Relaxed structures: F-43m ZnS(110) on Pnma Sr2Ge(100)

5 cells of ZnS(110) on 2 of Sr2Ge(100), with [001] along [010]; the film is strained by +0.8% and −4.3% in the plane and +2.0% along its normal. The learned potential PET-MAD placed the film on the substrate, for up to three pairs of terminations. DFT then relaxed up to 6 Å on each side of the interface, with the rest of the substrate held and the rest of the film rigid, and the same atoms of each slab alone.

The interface (24 Ge, 50 S, 48 Sr and 50 Zn atoms), relaxed in r2SCAN+rVV10:
172
Lattice="5.1402 0 0 0 19.1389 0 0 0 57.6" pbc="T T F"
Sr 1.286 7.729 7.262
Sr 1.286 17.298 7.262
Sr 1.284 3.782 7.744
Sr 1.284 13.351 7.744
Ge 3.856 5.863 8.492
Ge 3.856 15.433 8.492
Ge 1.287 0.982 8.966
Ge 1.287 10.551 8.966
Sr 3.858 8.996 9.616
Sr 3.858 18.566 9.616
Sr 3.861 3.115 10.592
Sr 3.861 12.685 10.592
Sr 1.289 6.472 10.955
Sr 1.289 16.042 10.955
Sr 1.285 0.746 12.12
Sr 1.285 10.315 12.12
Ge 3.855 8.595 12.821
Ge 3.855 18.165 12.821
Ge 1.285 3.81 12.878
Ge 1.285 13.38 12.878
Sr 3.855 5.537 13.645
Sr 3.855 15.107 13.645
Sr 3.855 1.677 14.726
Sr 3.855 11.246 14.726
Sr 1.285 7.893 15.028
Sr 1.285 17.462 15.028
Sr 1.285 4.032 16.109
Sr 1.285 13.601 16.109
Ge 1.285 0.974 16.933
Ge 3.855 5.759 16.876
Ge 1.285 10.544 16.933
Ge 3.855 15.329 16.876
Sr 3.855 8.817 17.7
Sr 3.855 18.386 17.7
Sr 3.855 3.108 18.781
Sr 3.855 12.678 18.781
Sr 1.285 6.461 19.083
Sr 1.285 16.031 19.083
Sr 1.285 0.753 20.165
Sr 1.285 10.322 20.165
Ge 3.855 8.595 20.931
Ge 3.855 18.165 20.931
Ge 1.285 3.81 20.988
Ge 1.285 13.38 20.988
Sr 3.855 5.537 21.755
Sr 3.855 15.107 21.755
Sr 3.855 1.677 22.837
Sr 3.855 11.246 22.837
Sr 1.285 7.893 23.138
Sr 1.285 17.462 23.138
Sr 1.285 4.032 24.22
Sr 1.285 13.601 24.22
Ge 1.285 0.974 25.044
Ge 3.855 5.759 24.986
Ge 1.285 10.544 25.044
Ge 3.855 15.329 24.986
Sr 3.845 18.398 25.699
Sr 3.865 8.796 25.764
Sr 3.819 12.567 26.811
Sr 3.831 3.059 26.906
Sr 1.223 16.192 27.174
Sr 1.257 6.57 27.29
Sr 1.292 0.586 28.377
Sr 1.337 10.161 28.416
Ge 1.176 13.464 28.624
Ge 1.223 3.888 28.838
Ge 3.868 17.955 28.789
Ge 3.933 8.437 28.89
Sr 3.642 15.125 30.044
Sr 3.694 5.618 30.25
Zn 1.36 12.775 30.744
Zn 1.727 2.732 30.754
Sr 4.137 9.971 31.759
Sr 4.423 18.457 31.805
S 1.597 1.127 32.531
S 1.516 16.255 32.473
S 1.55 8.663 32.641
S 1.535 4.873 32.723
S 1.22 12.23 32.894
Zn 0.556 14.375 33.227
Zn 0.449 2.953 33.258
Zn 0.528 6.826 33.281
Zn 2.551 16.366 34.575
Zn 2.637 0.909 34.7
S 3.942 6.797 34.743
Zn 2.533 8.787 34.724
S 3.987 10.527 34.712
Zn 2.701 12.39 34.74
S 3.906 14.404 34.678
S 3.954 18.2 34.682
S 3.933 2.891 34.757
Zn 2.704 4.863 34.752
S 1.349 0.969 36.629
S 1.365 4.812 36.647
Zn 0.044 10.566 36.65
Zn 0.031 14.388 36.647
S 1.364 16.286 36.612
Zn 0.028 18.171 36.635
Zn 0.083 2.885 36.707
Zn 0.058 6.734 36.694
S 1.339 8.635 36.684
S 1.354 12.482 36.652
Zn 2.619 0.982 38.593
S 3.915 2.895 38.593
Zn 2.619 4.809 38.593
S 3.915 6.723 38.593
Zn 2.619 8.637 38.593
S 3.915 10.551 38.593
Zn 2.619 12.465 38.593
S 3.915 14.379 38.593
Zn 2.619 16.293 38.593
S 3.915 18.206 38.593
S 1.345 0.982 40.53
Zn 0.048 2.895 40.53
S 1.345 4.809 40.53
Zn 0.048 6.723 40.53
S 1.345 8.637 40.53
Zn 0.048 10.551 40.53
S 1.345 12.465 40.53
Zn 0.048 14.379 40.53
S 1.345 16.293 40.53
Zn 0.048 18.206 40.53
Zn 2.619 0.982 42.467
S 3.915 2.895 42.467
Zn 2.619 4.809 42.467
S 3.915 6.723 42.467
Zn 2.619 8.637 42.467
S 3.915 10.551 42.467
Zn 2.619 12.465 42.467
S 3.915 14.379 42.467
Zn 2.619 16.293 42.467
S 3.915 18.206 42.467
S 1.345 0.982 44.404
Zn 0.048 2.895 44.404
S 1.345 4.809 44.404
Zn 0.048 6.723 44.404
S 1.345 8.637 44.404
Zn 0.048 10.551 44.404
S 1.345 12.465 44.404
Zn 0.048 14.379 44.404
S 1.345 16.293 44.404
Zn 0.048 18.206 44.404
Zn 2.63 0.988 46.312
Zn 2.63 4.816 46.312
Zn 2.63 8.644 46.312
Zn 2.63 12.472 46.312
Zn 2.63 16.299 46.312
S 3.933 2.902 46.36
S 3.933 6.73 46.36
S 3.933 10.558 46.36
S 3.933 14.385 46.36
S 3.933 18.213 46.36
S 1.339 0.993 48.244
S 1.339 4.82 48.244
S 1.339 8.648 48.244
S 1.339 12.476 48.244
S 1.339 16.304 48.244
Zn 0.033 2.906 48.358
Zn 0.033 6.734 48.358
Zn 0.033 10.562 48.358
Zn 0.033 14.39 48.358
Zn 0.033 18.217 48.358
Zn 2.991 0.995 49.793
Zn 2.991 4.822 49.793
Zn 2.991 8.65 49.793
Zn 2.991 12.478 49.793
Zn 2.991 16.306 49.793
S 4.019 2.908 50.352
S 4.019 6.736 50.352
S 4.019 10.563 50.352
S 4.019 14.391 50.352
S 4.019 18.219 50.352

The strained slab of F-43m ZnS(110) alone (50 S and 50 Zn atoms), relaxed in r2SCAN+rVV10:
100
Lattice="5.1402 0 0 0 19.1389 0 0 0 30.72" pbc="T T F"
S 1.436 0.95 6.505
S 1.436 4.777 6.504
S 1.436 8.605 6.504
S 1.436 12.432 6.505
S 1.435 16.26 6.505
Zn 0.409 2.864 7.064
Zn 0.409 6.692 7.064
Zn 0.409 10.52 7.064
Zn 0.409 14.347 7.064
Zn 0.409 18.175 7.064
Zn 2.591 0.946 8.501
Zn 2.591 4.775 8.501
Zn 2.591 8.602 8.501
Zn 2.591 12.43 8.501
Zn 2.59 16.257 8.501
S 3.897 2.86 8.616
S 3.897 6.688 8.616
S 3.897 10.516 8.616
S 3.897 14.344 8.617
S 3.897 18.171 8.617
S 1.35 0.943 10.502
Zn 0.048 2.857 10.546
S 1.351 4.771 10.502
Zn 0.048 6.685 10.546
S 1.35 8.598 10.502
Zn 0.048 10.512 10.546
S 1.351 12.426 10.502
Zn 0.048 14.339 10.546
S 1.349 16.253 10.502
Zn 0.048 18.168 10.546
Zn 2.604 0.936 12.457
S 3.901 2.85 12.457
Zn 2.604 4.764 12.457
S 3.901 6.678 12.457
Zn 2.604 8.591 12.457
S 3.901 10.505 12.457
Zn 2.604 12.419 12.457
S 3.901 14.333 12.457
Zn 2.604 16.247 12.457
S 3.901 18.161 12.457
S 1.331 0.936 14.393
Zn 0.034 2.85 14.394
S 1.331 4.764 14.393
Zn 0.034 6.678 14.394
S 1.331 8.591 14.393
Zn 0.034 10.505 14.394
S 1.331 12.419 14.393
Zn 0.034 14.333 14.394
S 1.331 16.247 14.393
Zn 0.034 18.161 14.394
Zn 2.604 0.936 16.331
S 3.901 2.85 16.33
Zn 2.604 4.764 16.331
S 3.901 6.678 16.33
Zn 2.604 8.591 16.331
S 3.901 10.505 16.33
Zn 2.604 12.419 16.331
S 3.901 14.333 16.33
Zn 2.604 16.247 16.331
S 3.901 18.161 16.33
S 1.331 0.936 18.267
Zn 0.034 2.85 18.268
S 1.331 4.764 18.267
Zn 0.034 6.678 18.268
S 1.331 8.591 18.267
Zn 0.034 10.505 18.268
S 1.331 12.419 18.267
Zn 0.034 14.333 18.268
S 1.331 16.247 18.267
Zn 0.034 18.161 18.268
Zn 2.616 0.943 20.176
S 3.919 2.857 20.224
Zn 2.616 4.771 20.176
S 3.919 6.684 20.224
Zn 2.616 8.598 20.176
S 3.919 10.512 20.224
Zn 2.616 12.426 20.176
S 3.919 14.34 20.224
Zn 2.616 16.254 20.176
S 3.919 18.168 20.224
S 1.325 0.947 22.107
S 1.325 4.775 22.107
S 1.325 8.603 22.107
S 1.325 12.43 22.107
S 1.325 16.258 22.107
Zn 0.019 2.861 22.222
Zn 0.019 6.689 22.222
Zn 0.019 10.516 22.222
Zn 0.019 14.344 22.222
Zn 0.019 18.172 22.222
Zn 2.977 0.949 23.657
Zn 2.977 4.777 23.657
Zn 2.977 8.605 23.657
Zn 2.977 12.432 23.657
Zn 2.977 16.26 23.657
S 4.005 2.862 24.216
S 4.005 6.69 24.216
S 4.005 10.518 24.216
S 4.005 14.346 24.216
S 4.005 18.173 24.216
